Relaxed structures from a DFT study of these cases:
- MoCl5 adsorbed on a full inhibitor layer of ethanol (bound by EtOH → C2H5O* + ½ H2; 4.7 per nm²) on bare Cu(111)
- the reaction MoCl5 → MoCl4* + Cl* at a full inhibitor layer of ethanol (bound by EtOH → C2H5O* + ½ H2; 4.7 per nm²) on bare Cu(111)
- the reaction [C2H5O]* + MoCl5 → Cl* + [C2H5O]MoCl4* at a full inhibitor layer of ethanol (bound by EtOH → C2H5O* + ½ H2; 4.7 per nm²) on bare Cu(111)
- MoCl5 adsorbed on a full inhibitor layer of ethanol (bound by EtOH → C2H5O* + ½ H2; 4.7 per nm²), less one molecule per cell, on bare Cu(111)

They can include metastable forms and reference structures, such as a clean host or a free molecule. Learned potentials proposed many of the starting structures, and made any amorphous part.

A slab (C12Cl5Cu108H30MoO6, net moment 2.8 μB), relaxed in r2SCAN+rVV10 with the first 54 atoms held:
162
Lattice="13.0813 0 0 -6.5407 11.3288 0 0 0 25" pbc="T T F"
Cu 2.907 0 6
Cu 7.267 0 6
Cu 11.628 0 6
Cu 0.727 1.259 6
Cu 5.087 1.259 6
Cu 9.448 1.259 6
Cu -1.454 2.518 6
Cu 2.907 2.518 6
Cu 7.267 2.518 6
Cu 0.727 3.776 6
Cu 5.087 3.776 6
Cu 9.448 3.776 6
Cu -1.454 5.035 6
Cu 2.907 5.035 6
Cu 7.267 5.035 6
Cu -3.634 6.294 6
Cu 0.727 6.294 6
Cu 5.087 6.294 6
Cu -1.454 7.553 6
Cu 2.907 7.553 6
Cu 7.267 7.553 6
Cu -3.634 8.811 6
Cu 0.727 8.811 6
Cu 5.087 8.811 6
Cu -5.814 10.07 6
Cu -1.453 10.07 6
Cu 2.907 10.07 6
Cu 1.454 0 8.056
Cu 5.814 0 8.056
Cu 10.174 0 8.056
Cu -0.727 1.259 8.056
Cu 3.634 1.259 8.056
Cu 7.994 1.259 8.056
Cu 1.454 2.518 8.056
Cu 5.814 2.518 8.056
Cu 10.174 2.518 8.056
Cu -0.727 3.776 8.056
Cu 3.634 3.776 8.056
Cu 7.994 3.776 8.056
Cu -2.907 5.035 8.056
Cu 1.454 5.035 8.056
Cu 5.814 5.035 8.056
Cu -0.727 6.294 8.056
Cu 3.634 6.294 8.056
Cu 7.994 6.294 8.056
Cu -2.907 7.553 8.056
Cu 1.454 7.553 8.056
Cu 5.814 7.553 8.056
Cu -5.087 8.811 8.056
Cu -0.727 8.811 8.056
Cu 3.634 8.811 8.056
Cu -2.907 10.07 8.056
Cu 1.454 10.07 8.056
Cu 5.814 10.07 8.056
Cu 8.686 0.004 10.073
Cu 2.165 1.238 10.1
Cu 6.513 1.228 10.103
Cu 10.892 1.216 10.097
Cu 0.013 2.513 10.113
Cu 4.346 2.496 10.074
Cu 8.736 2.485 10.103
Cu 2.175 3.762 10.112
Cu 6.545 3.769 10.082
Cu 10.89 3.771 10.075
Cu -0.024 5.022 10.136
Cu 4.337 5.036 10.116
Cu 8.701 5.024 10.107
Cu -2.193 6.281 10.13
Cu 2.155 6.277 10.106
Cu 6.531 6.267 10.085
Cu 4.363 7.532 10.103
Cu 8.715 7.526 10.122
Cu -2.185 8.79 10.076
Cu 2.156 8.769 10.063
Cu 6.534 8.788 10.119
Cu -0.005 10.047 10.128
Cu -4.37 10.056 10.118
Cu 4.38 10.057 10.08
Cu -2.189 11.306 10.101
Cu 6.526 11.315 10.091
Cu -0.018 7.529 10.154
Cu 11.613 2.507 12.047
Cu 2.877 10.064 11.968
Cu 0.71 1.283 12.14
Cu 5.131 1.262 12.139
Cu 2.89 2.545 12.119
Cu 7.255 2.504 12.068
Cu 9.4 3.684 12.101
Cu 5.095 3.75 12.064
Cu 2.923 7.543 12.101
Cu 7.261 7.55 12.129
Cu -3.69 8.771 12.13
Cu 5.052 8.809 12.141
Cu 7.259 10.008 12.145
Cu -1.443 10.078 12.107
Cu -3.673 11.276 12.133
Cu 9.444 1.217 12.174
Cu 0.674 3.713 12.189
Cu -1.454 4.999 12.18
Cu 2.979 5.031 12.158
Cu 7.244 4.964 12.175
Cu 0.702 6.314 12.192
Cu 5.071 6.264 12.172
Cu 9.405 6.28 12.176
Cu -1.466 7.515 12.173
Cu 0.767 8.796 12.204
Cu 0.727 11.321 12.197
Cu 5.053 11.315 12.19
O 3.61 1.254 13.476
O 10.082 4.888 13.526
O 1.513 4.979 13.493
O -2.253 8.922 13.488
O -6.43 11.307 13.517
O 6.574 6.354 13.556
Cl 4.124 8.665 14.307
Cl 10.139 0.888 14.393
Cl 6.794 0.347 14.508
Cl 0.732 8.244 14.485
Mo 2.172 10.208 14.482
H 8.423 2.936 14.617
H 4.013 3.588 14.672
H 5.521 2.678 14.827
C 3.74 1.463 14.887
C 9.961 4.429 14.882
H 7.812 4.569 14.895
C 1.558 5.028 14.924
C 6.628 6.722 14.94
C -2.455 9.189 14.878
C -6.271 11.277 14.937
H 0.861 2.013 14.956
H 10.719 3.657 15.045
H 6.463 7.8 15.018
H -3.285 9.9 14.969
H -0.441 5.785 15.06
H -3.616 7.413 15.146
C 4.487 2.74 15.176
C 8.591 3.862 15.171
H 2.078 5.944 15.218
H -5.303 10.809 15.158
H 4.269 0.61 15.317
H 2.739 1.498 15.323
H -0.309 4.032 15.253
H 2.141 4.172 15.28
H 4.61 6.091 15.32
H 7.637 6.518 15.312
H -1.551 9.66 15.274
H 6.023 10.643 15.359
C 0.209 1.341 15.522
H -0.803 1.739 15.481
C 0.164 4.985 15.491
H -2.896 5.266 15.548
H -1.903 7.242 15.573
C -2.763 7.912 15.612
C 5.605 5.963 15.75
H 5.84 4.9 15.776
H 4.502 2.944 16.25
H 8.497 3.63 16.235
H 0.534 1.336 16.566
H 0.18 5.108 16.576
H -3 8.11 16.66
H 5.582 6.34 16.775
Cl 2.432 10.149 16.822

A slab (C12Cu108H30O6), relaxed in r2SCAN+rVV10 with the first 54 atoms held:
156
Lattice="13.0813 0 0 -6.5407 11.3288 0 0 0 25" pbc="T T F"
Cu 2.907 0 6
Cu 7.267 0 6
Cu 11.628 0 6
Cu 0.727 1.259 6
Cu 5.087 1.259 6
Cu 9.448 1.259 6
Cu -1.454 2.518 6
Cu 2.907 2.518 6
Cu 7.267 2.518 6
Cu 0.727 3.776 6
Cu 5.087 3.776 6
Cu 9.448 3.776 6
Cu -1.454 5.035 6
Cu 2.907 5.035 6
Cu 7.267 5.035 6
Cu -3.634 6.294 6
Cu 0.727 6.294 6
Cu 5.087 6.294 6
Cu -1.454 7.553 6
Cu 2.907 7.553 6
Cu 7.267 7.553 6
Cu -3.634 8.811 6
Cu 0.727 8.811 6
Cu 5.087 8.811 6
Cu -5.814 10.07 6
Cu -1.453 10.07 6
Cu 2.907 10.07 6
Cu 1.454 0 8.056
Cu 5.814 0 8.056
Cu 10.174 0 8.056
Cu -0.727 1.259 8.056
Cu 3.634 1.259 8.056
Cu 7.994 1.259 8.056
Cu 1.454 2.518 8.056
Cu 5.814 2.518 8.056
Cu 10.174 2.518 8.056
Cu -0.727 3.776 8.056
Cu 3.634 3.776 8.056
Cu 7.994 3.776 8.056
Cu -2.907 5.035 8.056
Cu 1.454 5.035 8.056
Cu 5.814 5.035 8.056
Cu -0.727 6.294 8.056
Cu 3.634 6.294 8.056
Cu 7.994 6.294 8.056
Cu -2.907 7.553 8.056
Cu 1.454 7.553 8.056
Cu 5.814 7.553 8.056
Cu -5.087 8.811 8.056
Cu -0.727 8.811 8.056
Cu 3.634 8.811 8.056
Cu -2.907 10.07 8.056
Cu 1.454 10.07 8.056
Cu 5.814 10.07 8.056
Cu 2.162 1.244 10.106
Cu 6.517 1.243 10.102
Cu 10.899 1.232 10.094
Cu 0.012 2.519 10.126
Cu 4.349 2.494 10.082
Cu 8.733 2.504 10.089
Cu 2.177 3.769 10.123
Cu 6.553 3.767 10.092
Cu 10.896 3.78 10.085
Cu -0.018 5.024 10.139
Cu 4.344 5.036 10.123
Cu 8.709 5.027 10.119
Cu -2.187 6.292 10.135
Cu 2.163 6.278 10.09
Cu 6.536 6.271 10.089
Cu -0.014 7.53 10.135
Cu 4.362 7.524 10.091
Cu 8.72 7.531 10.129
Cu -2.183 8.801 10.087
Cu 2.176 8.8 10.067
Cu 6.543 8.796 10.103
Cu -4.37 10.061 10.126
Cu -0.016 10.063 10.093
Cu 4.359 10.072 10.094
Cu -2.192 11.315 10.113
Cu 2.168 11.309 10.07
Cu 6.528 11.317 10.096
Cu 9.43 1.212 12.119
Cu 0.698 1.279 12.149
Cu 2.894 2.542 12.119
Cu 7.271 2.476 12.106
Cu 11.591 2.485 12.075
Cu 9.401 3.67 12.124
Cu 5.101 3.753 12.069
Cu 2.907 7.582 12.099
Cu 7.265 7.562 12.127
Cu -3.668 8.783 12.141
Cu 0.772 8.822 12.106
Cu 5.03 8.81 12.08
Cu -1.385 10.088 12.133
Cu 2.886 10.061 12.131
Cu -3.674 11.273 12.132
Cu 0.757 11.317 12.124
Cu 5.169 1.252 12.178
Cu 0.672 3.716 12.203
Cu -1.448 5.003 12.177
Cu 2.982 5.046 12.157
Cu 7.238 4.966 12.166
Cu 5.055 6.309 12.187
Cu 9.41 6.289 12.174
Cu 0.716 6.35 12.172
Cu -1.427 7.528 12.184
Cu 7.246 10.008 12.155
Cu 5.011 11.305 12.196
O 3.62 1.239 13.485
O 10.082 4.909 13.537
O 1.505 5.037 13.495
O -2.204 8.91 13.518
O -6.512 11.307 13.529
O 6.534 6.405 13.575
H 8.359 3.056 14.668
H 4.069 3.568 14.692
H 6.11 7.976 14.836
C 3.666 1.465 14.891
H 5.516 2.57 14.896
C 9.975 4.469 14.889
C 1.544 5.254 14.901
H -0.412 6.111 14.944
C 6.372 6.91 14.896
C -2.426 9.198 14.892
C 6.558 11.287 14.948
H 10.703 3.663 15.042
H 7.835 4.719 14.965
H -3.201 9.971 14.959
H 11.685 1.56 15.147
H 0.295 2.083 15.139
H 2.082 6.191 15.09
H 4.362 6.196 15.088
H -3.724 7.515 15.135
C 4.477 2.697 15.216
C 8.587 3.971 15.226
H 2.636 1.574 15.257
H -0.375 4.379 15.294
H -1.501 9.607 15.319
H 5.859 10.509 15.28
H -5.521 11.009 15.303
H 4.107 0.589 15.375
H 2.11 4.439 15.37
H 7.332 6.838 15.424
C -0.39 1.308 15.495
H -2.83 5.296 15.55
C 0.145 5.323 15.459
C 5.303 6.147 15.642
C -2.861 7.96 15.637
H -2.057 7.226 15.654
H 5.583 5.099 15.752
H 4.462 2.9 16.29
H 8.511 3.753 16.295
H 0.154 5.538 16.531
H -0.386 1.308 16.589
H 5.146 6.573 16.637
H -3.136 8.198 16.668

A slab (C12Cl5Cu108H30MoO6, net moment 2.8 μB), relaxed in r2SCAN+rVV10 with the first 54 atoms held:
162
Lattice="13.0813 0 0 -6.5407 11.3288 0 0 0 25" pbc="T T F"
Cu 2.907 0 6
Cu 7.267 0 6
Cu 11.628 0 6
Cu 0.727 1.259 6
Cu 5.087 1.259 6
Cu 9.448 1.259 6
Cu -1.454 2.518 6
Cu 2.907 2.518 6
Cu 7.267 2.518 6
Cu 0.727 3.776 6
Cu 5.087 3.776 6
Cu 9.448 3.776 6
Cu -1.454 5.035 6
Cu 2.907 5.035 6
Cu 7.267 5.035 6
Cu -3.634 6.294 6
Cu 0.727 6.294 6
Cu 5.087 6.294 6
Cu -1.454 7.553 6
Cu 2.907 7.553 6
Cu 7.267 7.553 6
Cu -3.634 8.811 6
Cu 0.727 8.811 6
Cu 5.087 8.811 6
Cu -5.814 10.07 6
Cu -1.453 10.07 6
Cu 2.907 10.07 6
Cu 1.454 0 8.056
Cu 5.814 0 8.056
Cu 10.174 0 8.056
Cu -0.727 1.259 8.056
Cu 3.634 1.259 8.056
Cu 7.994 1.259 8.056
Cu 1.454 2.518 8.056
Cu 5.814 2.518 8.056
Cu 10.174 2.518 8.056
Cu -0.727 3.776 8.056
Cu 3.634 3.776 8.056
Cu 7.994 3.776 8.056
Cu -2.907 5.035 8.056
Cu 1.454 5.035 8.056
Cu 5.814 5.035 8.056
Cu -0.727 6.294 8.056
Cu 3.634 6.294 8.056
Cu 7.994 6.294 8.056
Cu -2.907 7.553 8.056
Cu 1.454 7.553 8.056
Cu 5.814 7.553 8.056
Cu -5.087 8.811 8.056
Cu -0.727 8.811 8.056
Cu 3.634 8.811 8.056
Cu -2.907 10.07 8.056
Cu 1.454 10.07 8.056
Cu 5.814 10.07 8.056
Cu 8.691 0.011 10.067
Cu 2.163 1.229 10.126
Cu 6.52 1.231 10.098
Cu 10.89 1.239 10.072
Cu 0.019 2.501 10.144
Cu 4.347 2.501 10.066
Cu 8.742 2.498 10.104
Cu 2.172 3.764 10.106
Cu 6.55 3.771 10.082
Cu 10.897 3.781 10.079
Cu -0.019 5.023 10.139
Cu 4.339 5.04 10.115
Cu 8.706 5.031 10.107
Cu -2.189 6.287 10.136
Cu 2.157 6.284 10.112
Cu 6.531 6.273 10.085
Cu 4.36 7.531 10.105
Cu 8.714 7.535 10.124
Cu -2.185 8.797 10.079
Cu 2.153 8.765 10.066
Cu 6.537 8.799 10.129
Cu -4.36 10.069 10.124
Cu -0.002 10.055 10.136
Cu 4.375 10.053 10.064
Cu -2.203 11.313 10.123
Cu 6.528 11.323 10.107
Cu -0.018 7.535 10.162
Cu 2.868 10.06 11.95
Cu 5.175 1.265 12.119
Cu 7.274 2.509 12.069
Cu 11.61 2.505 12.061
Cu 2.885 2.552 12.093
Cu 9.41 3.693 12.108
Cu 5.103 3.753 12.057
Cu 2.98 5.032 12.145
Cu 2.926 7.55 12.121
Cu 7.254 7.552 12.133
Cu -3.694 8.77 12.126
Cu 5.056 8.826 12.141
Cu 7.221 10.023 12.14
Cu -1.435 10.086 12.106
Cu 5.034 11.321 12.115
Cu 9.439 1.228 12.153
Cu 0.645 1.262 12.227
Cu 0.675 3.705 12.197
Cu -1.447 5.008 12.184
Cu 7.253 4.967 12.17
Cu 0.701 6.319 12.194
Cu 5.072 6.264 12.173
Cu 9.409 6.289 12.175
Cu -1.464 7.532 12.186
Cu 0.759 8.796 12.221
Cu -3.664 11.283 12.221
Cu 0.747 11.322 12.218
O 3.722 1.366 13.442
O 10.09 4.908 13.525
O 1.524 4.991 13.482
O -2.278 8.969 13.492
O 6.58 6.324 13.553
O -5.447 11.241 13.636
Cl 10.448 0.721 14.291
Cl 4.068 8.463 14.278
Cl 6.965 0.415 14.547
Cl 0.705 8.3 14.53
Mo 2.259 10.168 14.478
H 4.211 3.729 14.572
H 8.636 2.824 14.664
C 3.755 1.641 14.841
H 7.813 4.383 14.804
H 6.107 10.388 14.752
H 5.629 2.71 14.879
C 9.964 4.508 14.899
C 1.598 5.022 14.913
C 6.736 6.701 14.928
C -2.431 9.313 14.874
H -3.237 10.051 14.949
C -6.008 10.878 14.91
H 6.589 7.783 15.006
C 4.58 2.867 15.14
H 10.797 3.84 15.136
H -0.435 5.669 15.123
H 2.723 1.782 15.17
C 8.659 3.795 15.164
H -0.202 3.915 15.232
H 2.239 4.198 15.241
H 2.067 5.966 15.209
H 7.768 6.485 15.222
H -1.503 9.781 15.215
H -0.103 1.566 15.268
H -3.639 7.6 15.293
H 4.169 0.771 15.36
H -5.343 10.136 15.371
C 0.221 4.884 15.505
H -3.023 5.4 15.524
H 4.749 6.089 15.478
H -1.91 7.382 15.638
C -2.743 8.085 15.687
C 0.345 0.74 15.825
C 5.774 5.971 15.832
H 6.009 4.909 15.88
H 4.525 3.117 16.203
H 8.532 3.619 16.236
H 1.282 1.079 16.267
H 12.742 0.476 16.635
H 0.253 4.956 16.595
H -2.916 8.344 16.734
H 5.831 6.383 16.843
Cl 2.614 10.166 16.805

A slab (C12Cl5Cu108H30MoO6, net moment 2.5 μB), relaxed in r2SCAN+rVV10 with the first 54 atoms held:
162
Lattice="13.0813 0 0 -6.5407 11.3288 0 0 0 25" pbc="T T F"
Cu 2.907 0 6
Cu 7.267 0 6
Cu 11.628 0 6
Cu 0.727 1.259 6
Cu 5.087 1.259 6
Cu 9.448 1.259 6
Cu -1.454 2.518 6
Cu 2.907 2.518 6
Cu 7.267 2.518 6
Cu 0.727 3.776 6
Cu 5.087 3.776 6
Cu 9.448 3.776 6
Cu -1.454 5.035 6
Cu 2.907 5.035 6
Cu 7.267 5.035 6
Cu -3.634 6.294 6
Cu 0.727 6.294 6
Cu 5.087 6.294 6
Cu -1.454 7.553 6
Cu 2.907 7.553 6
Cu 7.267 7.553 6
Cu -3.634 8.811 6
Cu 0.727 8.811 6
Cu 5.087 8.811 6
Cu -5.814 10.07 6
Cu -1.453 10.07 6
Cu 2.907 10.07 6
Cu 1.454 0 8.056
Cu 5.814 0 8.056
Cu 10.174 0 8.056
Cu -0.727 1.259 8.056
Cu 3.634 1.259 8.056
Cu 7.994 1.259 8.056
Cu 1.454 2.518 8.056
Cu 5.814 2.518 8.056
Cu 10.174 2.518 8.056
Cu -0.727 3.776 8.056
Cu 3.634 3.776 8.056
Cu 7.994 3.776 8.056
Cu -2.907 5.035 8.056
Cu 1.454 5.035 8.056
Cu 5.814 5.035 8.056
Cu -0.727 6.294 8.056
Cu 3.634 6.294 8.056
Cu 7.994 6.294 8.056
Cu -2.907 7.553 8.056
Cu 1.454 7.553 8.056
Cu 5.814 7.553 8.056
Cu -5.087 8.811 8.056
Cu -0.727 8.811 8.056
Cu 3.634 8.811 8.056
Cu -2.907 10.07 8.056
Cu 1.454 10.07 8.056
Cu 5.814 10.07 8.056
Cu 2.166 1.245 10.111
Cu 6.531 1.219 10.112
Cu 10.887 1.24 10.08
Cu -0.004 2.504 10.122
Cu 4.357 2.506 10.079
Cu 8.733 2.505 10.109
Cu 2.181 3.76 10.091
Cu 6.533 3.769 10.115
Cu 10.894 3.775 10.101
Cu -0.018 5.03 10.122
Cu 8.703 5.027 10.098
Cu -2.187 6.289 10.113
Cu 2.162 6.278 10.12
Cu 6.524 6.266 10.082
Cu 4.354 7.52 10.102
Cu 8.72 7.546 10.114
Cu -2.184 8.797 10.082
Cu 2.166 8.769 10.091
Cu 6.532 8.802 10.093
Cu -4.363 10.062 10.092
Cu 0.005 10.057 10.143
Cu 4.357 10.068 10.068
Cu -2.194 11.317 10.122
Cu 2.162 11.327 10.099
Cu 6.523 11.327 10.091
Cu 4.357 5.025 10.153
Cu -0.016 7.53 10.15
Cu 2.903 10.039 12.047
Cu 5.121 1.208 12.136
Cu 2.87 2.49 12.112
Cu 7.278 2.489 12.083
Cu 11.612 2.533 12.091
Cu 0.69 3.712 12.12
Cu 9.383 3.72 12.138
Cu 2.97 5.021 12.135
Cu 9.415 6.317 12.123
Cu 7.238 7.553 12.074
Cu -3.697 8.786 12.139
Cu 5.059 8.831 12.092
Cu 7.209 10.016 12.099
Cu -1.44 10.073 12.12
Cu -3.619 11.309 12.148
Cu 5.023 11.279 12.136
Cu 9.433 1.24 12.151
Cu 0.681 1.262 12.165
Cu 5.122 3.75 12.162
Cu -1.446 5.042 12.166
Cu 7.255 4.991 12.178
Cu 0.691 6.308 12.206
Cu 5.089 6.289 12.215
Cu 2.931 7.547 12.158
Cu -1.466 7.557 12.169
Cu 0.751 8.785 12.181
Cu 0.752 11.314 12.263
O 4.329 2.452 13.499
O 1.491 4.915 13.462
O 10.072 5.014 13.495
O -5.17 11.247 13.5
O 6.642 6.389 13.604
O -2.345 9.035 13.559
Cl 11.225 1.401 14.005
Cl 3.66 7.355 14.402
Mo 2.448 9.486 14.428
Cl 0.497 8.142 14.505
Cl 7.638 0.199 14.612
C 6.877 7.232 14.747
H 7.918 7.576 14.699
H 6.242 8.122 14.662
H 8.037 3.776 14.759
H 6.385 10.684 14.77
C -5.627 10.908 14.825
C 4.513 2.382 14.918
H -0.487 3.819 14.907
C 1.488 4.681 14.873
C 9.759 5.06 14.899
C -2.318 9.638 14.862
H -3.016 10.484 14.865
H 5.928 3.99 14.955
H -1.315 10.04 15.032
H 5.236 1.588 15.135
H 2.018 3.74 15.06
H 9.201 5.979 15.09
H -5.111 9.994 15.137
H 9.531 2.93 15.183
H 4.266 4.495 15.248
H -0.422 5.57 15.202
C 8.966 3.849 15.331
H 0.744 1.633 15.419
H 3.558 2.103 15.37
C 4.995 3.707 15.446
C 0.077 4.619 15.396
H 2.043 5.494 15.35
H -2.386 5.119 15.457
C 1.151 0.697 15.809
H -3.683 8.272 15.839
H -1.979 7.795 15.915
C -2.663 8.645 15.946
H 2.214 0.826 16.019
C 6.608 6.555 16.069
Cl 3.916 10.2 16.073
H 7.201 5.649 16.188
H 5.554 6.303 16.17
H 8.71 3.923 16.391
H 5.176 3.659 16.523
H 0.072 4.437 16.474
H 0.64 0.471 16.748
H 6.867 7.246 16.876
H -2.576 9.12 16.926
